Relaxed structures: Cmc21 K2Se3(010) on Fm-3m Cs2TeCl6(100)

1 cell of K2Se3(010) on 1 of Cs2TeCl6(100), with [100] along [011]; the film is strained by −3.1% and −3.7% in the plane and +3.2% along its normal. The learned potential PET-MAD placed the film on the substrate, for up to three pairs of terminations. DFT then relaxed up to 6 Å on each side of the interface, with the rest of the substrate held and the rest of the film rigid, and the same atoms of each slab alone.

The interface (24 Cl, 8 Cs, 20 K, 30 Se and 4 Te atoms), relaxed in r2SCAN+rVV10:
86
Lattice="7.3418 0 0 0 7.3418 0 0 0 61.44" pbc="T T F"
Cl 3.665 3.672 6.799
Cs 3.669 0.001 7.146
Cl 5.466 1.849 9.446
Cl 1.875 1.853 9.447
Te 3.674 3.671 9.389
Cl 5.469 5.486 9.444
Cl 1.876 5.484 9.451
Cl 3.676 3.669 11.935
Cs 0.005 3.668 12.004
Cs 3.674 7.341 12.076
Cl 7.339 7.338 12.085
Te 0 0 14.647
Cl 1.803 1.803 14.647
Cl 5.539 1.803 14.647
Cl 1.803 5.539 14.647
Cl 5.539 5.539 14.647
Cl 0 0 17.197
Cs 3.671 0 17.242
Cs 0 3.671 17.242
Cl 3.671 3.671 17.288
Cl 1.868 1.868 19.838
Cl 5.474 1.868 19.838
Te 3.671 3.671 19.838
Cl 1.868 5.474 19.838
Cl 5.474 5.474 19.838
Cl 3.671 3.669 22.382
Cs 7.335 3.67 22.427
Cl 0.032 0.015 22.548
Cs 3.686 0.007 22.467
Cl 5.543 5.558 24.942
Cl 1.788 1.824 24.987
Cl 5.548 1.779 24.994
Cl 1.797 5.513 24.953
Te 0.046 7.338 25.038
Cs 7.024 3.724 27.432
Cl 0.282 7.236 27.72
K 2.546 6.189 29.929
K 6.292 0.86 30.228
Se 4.505 3.58 30.435
Se 0.953 3.449 30.702
Se 6.407 4.875 31.074
Se 2.715 1.242 32.17
Se 0.854 7.182 32.716
Se 4.572 7.168 32.702
K 2.763 4.452 33.288
K 6.391 2.544 33.379
K 6.398 6.165 35.297
K 2.72 0.806 35.397
Se 0.865 3.532 36.015
Se 4.6 3.523 36.008
Se 2.732 4.917 36.56
Se 6.399 1.25 37.488
Se 0.925 7.197 38.032
Se 4.54 7.199 38.033
K 2.726 2.489 38.749
K 6.393 4.477 38.652
K 2.727 6.165 40.643
K 6.391 0.806 40.743
Se 0.929 3.523 41.355
Se 4.536 3.532 41.362
Se 6.403 4.917 41.906
Se 2.728 1.25 42.834
Se 0.869 7.199 43.379
Se 4.596 7.197 43.378
K 2.722 4.477 43.998
K 6.397 2.489 44.095
K 6.398 6.165 45.989
K 2.72 0.806 46.089
Se 0.865 3.532 46.708
Se 4.6 3.523 46.701
Se 2.732 4.917 47.252
Se 6.399 1.25 48.181
Se 0.925 7.197 48.725
Se 4.54 7.199 48.725
K 6.393 4.477 49.344
K 2.726 2.489 49.441
K 2.721 6.207 51.342
K 6.397 0.778 51.412
Se 0.927 3.514 52.055
Se 4.522 3.523 52.062
Se 6.402 4.923 52.592
Se 2.731 1.187 53.645
Se 0.832 7.173 54.143
Se 4.618 7.156 54.141
K 6.387 2.403 54.63
K 2.716 4.588 54.583

The strained slab of Cmc21 K2Se3(010) alone (20 K and 30 Se atoms), relaxed in r2SCAN+rVV10:
50
Lattice="7.3418 0 0 0 7.3418 0 0 0 38.4" pbc="T T F"
K 6.408 0.915 6.989
K 2.736 6.082 6.965
Se 0.951 3.491 7.436
Se 4.522 3.49 7.435
Se 6.407 4.881 7.909
Se 2.736 1.283 8.997
Se 0.875 7.19 9.509
Se 4.597 7.191 9.509
K 2.74 4.448 10.145
K 6.41 2.55 10.191
K 6.408 6.165 12.121
K 2.731 0.806 12.221
Se 0.876 3.532 12.84
Se 4.61 3.523 12.833
Se 2.742 4.917 13.385
Se 6.409 1.25 14.313
Se 0.935 7.197 14.857
Se 4.55 7.199 14.857
K 6.403 4.477 15.477
K 2.736 2.489 15.573
K 2.737 6.165 17.468
K 6.402 0.806 17.568
Se 0.939 3.523 18.179
Se 4.546 3.532 18.186
Se 6.413 4.917 18.731
Se 2.738 1.25 19.659
Se 0.879 7.199 20.204
Se 4.606 7.197 20.203
K 2.732 4.477 20.823
K 6.407 2.489 20.92
K 6.408 6.165 22.814
K 2.731 0.806 22.914
Se 0.876 3.532 23.533
Se 4.61 3.523 23.526
Se 2.742 4.917 24.077
Se 6.409 1.25 25.006
Se 0.935 7.197 25.549
Se 4.55 7.199 25.55
K 6.403 4.477 26.169
K 2.736 2.489 26.266
K 6.408 0.778 28.237
K 2.732 6.207 28.167
Se 0.938 3.514 28.88
Se 4.533 3.523 28.887
Se 6.413 4.923 29.416
Se 2.741 1.187 30.469
Se 0.842 7.173 30.968
Se 4.628 7.156 30.966
K 2.727 4.588 31.408
K 6.398 2.403 31.454

The interface (24 Cl, 8 Cs, 20 K, 30 Se and 4 Te atoms), relaxed in r2SCAN+rVV10:
86
Lattice="7.3418 0 0 0 7.3418 0 0 0 64" pbc="T T F"
Cl 3.665 3.672 7.738
Cs 3.669 0.001 8.086
Te 3.674 3.671 10.329
Cl 5.466 1.849 10.386
Cl 1.875 1.853 10.387
Cl 1.876 5.484 10.39
Cl 5.469 5.486 10.384
Cs 0.005 3.668 12.943
Cl 3.676 3.669 12.874
Cs 3.674 7.341 13.016
Cl 7.339 7.338 13.024
Te 0 0 15.586
Cl 1.803 1.803 15.586
Cl 5.539 1.803 15.586
Cl 1.803 5.539 15.586
Cl 5.539 5.539 15.586
Cl 0 0 18.136
Cs 3.671 0 18.182
Cs 0 3.671 18.182
Cl 3.671 3.671 18.228
Cl 1.868 1.868 20.778
Cl 5.474 1.868 20.778
Te 3.671 3.671 20.778
Cl 1.868 5.474 20.778
Cl 5.474 5.474 20.778
Cl 3.677 3.679 23.324
Cs 3.674 0.005 23.394
Cs 0.003 3.69 23.361
Cl 7.313 0.012 23.532
Cl 1.823 1.797 25.837
Cl 5.551 1.822 25.901
Cl 1.827 5.601 25.878
Cl 5.559 5.57 25.924
Te 7.329 0.029 26.009
Cs 0.201 3.677 28.148
Cl 7.179 0.12 28.777
Se 4.607 4.891 30.317
Se 2.675 3.687 30.998
K 4.914 1.189 31.255
Se 6.555 4.053 31.395
K 1.212 6.614 31.427
K 1.01 2.927 33.731
K 4.559 4.906 33.69
Se 6.546 0.228 34.141
Se 2.786 0.265 34.19
Se 4.689 1.628 34.671
Se 0.975 5.38 35.784
Se 2.839 3.966 36.299
Se 6.454 3.967 36.3
K 0.965 1.245 36.919
K 4.64 6.599 37.016
K 4.641 2.933 38.91
K 0.964 4.916 39.01
Se 2.843 0.292 39.622
Se 6.45 0.301 39.629
Se 0.975 1.685 40.173
Se 4.642 5.36 41.102
Se 2.783 3.967 41.646
Se 6.51 3.966 41.645
K 4.636 1.245 42.265
K 0.97 6.599 42.362
K 0.971 2.933 44.256
K 4.635 4.916 44.356
Se 2.78 0.301 44.975
Se 6.514 0.292 44.968
Se 4.646 1.685 45.519
Se 0.972 5.36 46.448
Se 2.839 3.966 46.992
Se 6.454 3.967 46.992
K 0.965 1.245 47.611
K 4.64 6.599 47.708
K 4.641 2.933 49.602
K 0.964 4.916 49.702
Se 2.843 0.292 50.314
Se 6.45 0.301 50.321
Se 0.975 1.685 50.866
Se 4.643 5.303 51.868
Se 2.761 3.932 52.425
Se 6.518 3.927 52.427
K 0.975 6.602 52.913
K 4.642 1.197 52.962
K 0.956 2.83 55.003
K 4.63 4.948 55.146
Se 2.685 0.21 55.594
Se 6.598 0.172 55.563
Se 4.659 1.349 56.255

The strained slab of Cmc21 K2Se3(010) alone (20 K and 30 Se atoms), relaxed in r2SCAN+rVV10:
50
Lattice="7.3418 0 0 0 7.3418 0 0 0 40.32" pbc="T T F"
Se 4.447 4.984 7.181
Se 6.523 4.046 7.905
Se 2.616 3.715 7.989
K 4.74 1.299 8.301
K 1.129 6.534 8.407
K 4.606 4.902 10.48
K 0.895 2.963 10.555
Se 6.519 0.245 11.052
Se 2.771 0.298 11.075
Se 4.667 1.66 11.586
Se 0.979 5.395 12.642
Se 2.84 3.983 13.154
Se 6.455 3.985 13.154
K 0.966 1.263 13.773
K 4.641 6.617 13.87
K 4.642 2.951 15.765
K 0.965 4.934 15.864
Se 2.844 0.309 16.476
Se 6.451 0.318 16.483
Se 0.976 1.703 17.028
Se 4.643 5.378 17.956
Se 2.784 3.985 18.5
Se 6.511 3.983 18.5
K 4.637 1.263 19.12
K 0.97 6.617 19.216
K 0.971 2.951 21.111
K 4.636 4.934 21.211
Se 2.78 0.318 21.829
Se 6.515 0.309 21.822
Se 4.647 1.703 22.374
Se 0.972 5.378 23.302
Se 2.84 3.983 23.846
Se 6.455 3.985 23.847
K 0.966 1.263 24.466
K 4.641 6.617 24.563
K 4.642 2.951 26.457
K 0.965 4.934 26.557
Se 2.844 0.309 27.168
Se 6.451 0.318 27.176
Se 0.976 1.703 27.72
Se 4.644 5.321 28.723
Se 2.762 3.95 29.279
Se 6.519 3.945 29.281
K 4.643 1.215 29.816
K 0.975 6.619 29.768
K 0.956 2.847 31.858
K 4.63 4.966 32
Se 2.686 0.228 32.449
Se 6.599 0.19 32.418
Se 4.66 1.366 33.11
